Relaxed structures: I41md NbAs(001) on Fm-3m CaO(100)

5 cells of NbAs(001) on 5 of CaO(100), with [210] along [01-3]; the film is strained by −1.9% and −1.9% in the plane and +2.1% along its normal. The learned potential PET-MAD placed the film on the substrate, for up to three pairs of terminations. DFT then relaxed up to 6 Å on each side of the interface, with the rest of the substrate held and the rest of the film rigid, and the same atoms of each slab alone.

The interface (20 As, 40 Ca, 20 Nb and 40 O atoms), relaxed in r2SCAN+rVV10:
120
Lattice="3.3892 6.7783 0 -6.7783 3.3892 0 0 0 43.2" pbc="T T F"
Ca -1.694 1.692 7.083
O -3.39 3.386 7.114
O -0.001 3.386 7.114
Ca -5.083 5.081 7.083
Ca -1.694 5.081 7.083
Ca 1.696 5.081 7.083
O -3.39 6.775 7.114
O -0.001 6.775 7.114
O 3.389 6.775 7.114
Ca -1.694 8.47 7.083
Ca -6.778 3.388 9.449
Ca -3.389 3.388 9.449
Ca 0.001 3.388 9.449
Ca -3.389 6.777 9.449
Ca 0.001 6.777 9.449
O -1.695 1.694 9.459
O -5.085 5.084 9.459
O -1.695 5.084 9.459
O 1.694 5.084 9.459
O -1.695 8.473 9.459
O 0 0 11.841
Ca -1.695 1.695 11.841
O -3.389 3.389 11.841
O 0 3.389 11.841
Ca -5.084 5.084 11.841
Ca -1.695 5.084 11.841
Ca 1.695 5.084 11.841
O -3.389 6.778 11.841
O 0 6.778 11.841
Ca -1.695 8.473 11.841
Ca 0 0 14.237
O -1.695 1.695 14.237
Ca -3.389 3.389 14.237
Ca 0 3.389 14.237
O -5.084 5.084 14.237
O -1.695 5.084 14.237
O 1.695 5.084 14.237
Ca -3.389 6.778 14.237
Ca 0 6.778 14.237
O -1.695 8.473 14.237
O 0 0 16.634
Ca -1.695 1.695 16.634
O -3.389 3.389 16.634
O 0 3.389 16.634
Ca -5.084 5.084 16.634
Ca -1.695 5.084 16.634
Ca 1.695 5.084 16.634
O -3.389 6.778 16.634
O 0 6.778 16.634
Ca -1.695 8.473 16.634
Ca 0 0 19.03
O -1.695 1.695 19.03
Ca -3.389 3.389 19.03
Ca 0 3.389 19.03
O -5.084 5.084 19.03
O -1.695 5.084 19.03
O 1.695 5.084 19.03
Ca -3.389 6.778 19.03
Ca 0 6.778 19.03
O -1.695 8.473 19.03
Ca -1.7 1.693 21.381
O -3.413 3.416 21.405
O 0.059 3.396 21.429
Ca -5.075 5.08 21.423
Ca -1.701 5.089 21.411
Ca 1.697 5.087 21.419
O 0.014 6.75 21.399
Ca -1.683 8.468 21.431
O -3.37 10.149 21.43
O -3.437 6.783 21.483
O -1.676 1.663 23.573
O -1.685 5.073 23.666
O -1.64 8.464 23.731
Ca -3.295 3.354 23.841
Ca -0.089 3.381 23.809
Ca -0.038 6.824 23.804
Ca -3.386 10.163 23.795
Ca -3.299 6.75 23.942
O -5.157 5.035 24.102
O 1.716 5.2 24.107
Nb -5.352 4.937 26.214
Nb 1.642 5.415 26.201
Nb -3.694 1.875 26.669
Nb -1 3.805 26.761
Nb -3.01 6.748 27.038
As -2.723 9.282 27.173
As -1.24 1.344 27.285
As -0.538 6.203 27.375
As -3.342 4.243 27.549
As 1.329 3.504 27.732
Nb -4.734 3.153 29.41
Nb 0.774 7.207 29.387
Nb -0.01 2.443 29.518
Nb -1.97 5.195 29.498
Nb -3.972 7.909 29.514
As -2.362 2.797 30.476
As 0.396 4.858 30.498
As -4.362 5.516 30.51
As 3.097 6.869 30.493
As -1.601 7.575 30.478
Nb -1.296 1.462 32.469
Nb 1.416 3.495 32.469
Nb -3.329 4.173 32.469
Nb -0.618 6.207 32.469
Nb -2.651 8.918 32.469
As -0.957 3.834 33.476
As -5.702 4.512 33.476
As 1.755 5.867 33.476
As -2.99 6.545 33.476
As -0.279 8.579 33.476
Nb -2.312 2.825 35.476
Nb 0.399 4.858 35.476
Nb -4.346 5.536 35.476
Nb 3.11 6.892 35.476
Nb -1.634 7.569 35.476
As 0.057 2.484 36.449
As -4.688 3.162 36.449
As -1.976 5.195 36.449
As 0.735 7.228 36.449
As -4.01 7.906 36.449

The strained slab of I41md NbAs(001) alone (20 As and 20 Nb atoms), relaxed in r2SCAN+rVV10:
40
Lattice="3.3892 6.7783 0 -6.7783 3.3892 0 0 0 23.04" pbc="T T F"
Nb -4.05 2.026 6.544
Nb -1.339 4.06 6.544
Nb -6.084 4.738 6.544
Nb 1.372 6.093 6.544
Nb -3.373 6.771 6.544
As -1.678 1.687 7.436
As 1.034 3.721 7.436
As -3.711 4.399 7.436
As -1 6.432 7.436
As -3.034 9.144 7.436
Nb -0.322 2.704 9.421
Nb -5.067 3.382 9.421
Nb -2.356 5.416 9.421
Nb 0.356 7.449 9.421
Nb -4.389 8.127 9.421
As -0.661 0.332 10.437
As -2.695 3.043 10.437
As 0.017 5.077 10.437
As -4.728 5.754 10.437
As -2.017 7.788 10.437
Nb -1.678 1.688 12.406
Nb 1.034 3.721 12.406
Nb -3.711 4.399 12.406
Nb -1 6.432 12.406
Nb -3.033 9.144 12.406
As -4.05 2.026 13.413
As -1.339 4.06 13.413
As -6.083 4.737 13.413
As 1.373 6.093 13.413
As -3.372 6.771 13.413
Nb -0.661 0.339 15.413
Nb -2.694 3.05 15.413
Nb 0.017 5.084 15.413
Nb -4.728 5.762 15.413
Nb -2.016 7.795 15.413
As -0.325 2.709 16.386
As -5.069 3.387 16.386
As -2.358 5.421 16.386
As 0.353 7.454 16.386
As -4.392 8.132 16.386
